Relaxed crystal structures

Tl2CuNiCl6 (P4/mmm), relaxed in r2SCAN:
{"group": "P4/mmm", "cell": {"a": 6.802, "c": 9.801}, "sites": [["Tl", "4i", 0, 0.5, 0.2536], ["Cu", "1c", 0.5, 0.5, 0], ["Cu", "1d", 0.5, 0.5, 0.5], ["Ni", "1a", 0, 0, 0], ["Ni", "1b", 0, 0, 0.5], ["Cl", "2g", 0, 0, 0.2422], ["Cl", "2h", 0.5, 0.5, 0.2704], ["Cl", "4j", 0.2536, 0.2536, 0], ["Cl", "4k", 0.2402, 0.2402, 0.5]]}

Tl2CuNiCl6 (P4/mmm), relaxed in r2SCAN:
{"group": "P4/mmm", "cell": {"a": 4.792, "c": 9.741}, "sites": [["Tl", "2h", 0.5, 0.5, 0.2474], ["Ni", "1a", 0, 0, 0], ["Cu", "1b", 0, 0, 0.5], ["Cl", "2f", 0, 0.5, 0], ["Cl", "2e", 0, 0.5, 0.5], ["Cl", "2g", 0, 0, 0.2438]]}

Cu2Mg3O4Cl2 (I4/mmm), relaxed in r2SCAN:
{"group": "I4/mmm", "cell": {"a": 3.717, "c": 21.451}, "sites": [["Mg", "2b", 0, 0, 0.5], ["Mg", "4e", 0, 0, 0.3706], ["Cu", "4e", 0, 0, 0.0636], ["O", "8g", 0, 0.5, 0.0678], ["Cl", "4e", 0, 0, 0.1897]]}

Cu2Cd3O4Cl2 (I4/mmm), relaxed in r2SCAN:
{"group": "I4/mmm", "cell": {"a": 3.839, "c": 20.71}, "sites": [["Cd", "2b", 0, 0, 0.5], ["Cd", "4e", 0, 0, 0.3507], ["Cu", "4e", 0, 0, 0.0709], ["O", "8g", 0, 0.5, 0.0756], ["Cl", "4e", 0, 0, 0.2039]]}

Tl2CuNiCl6 (Cmmm), relaxed in r2SCAN:
{"group": "Cmmm", "cell": {"a": 10.118, "b": 9.472, "c": 4.77}, "sites": [["Tl", "4f", 0.25, 0.25, 0.5], ["Ni", "2a", 0, 0, 0], ["Cu", "2b", 0.5, 0, 0], ["Cl", "4g", 0.2304, 0, 0], ["Cl", "4i", 0, 0.2603, 0], ["Cl", "2d", 0, 0, 0.5], ["Cl", "2c", 0.5, 0, 0.5]]}
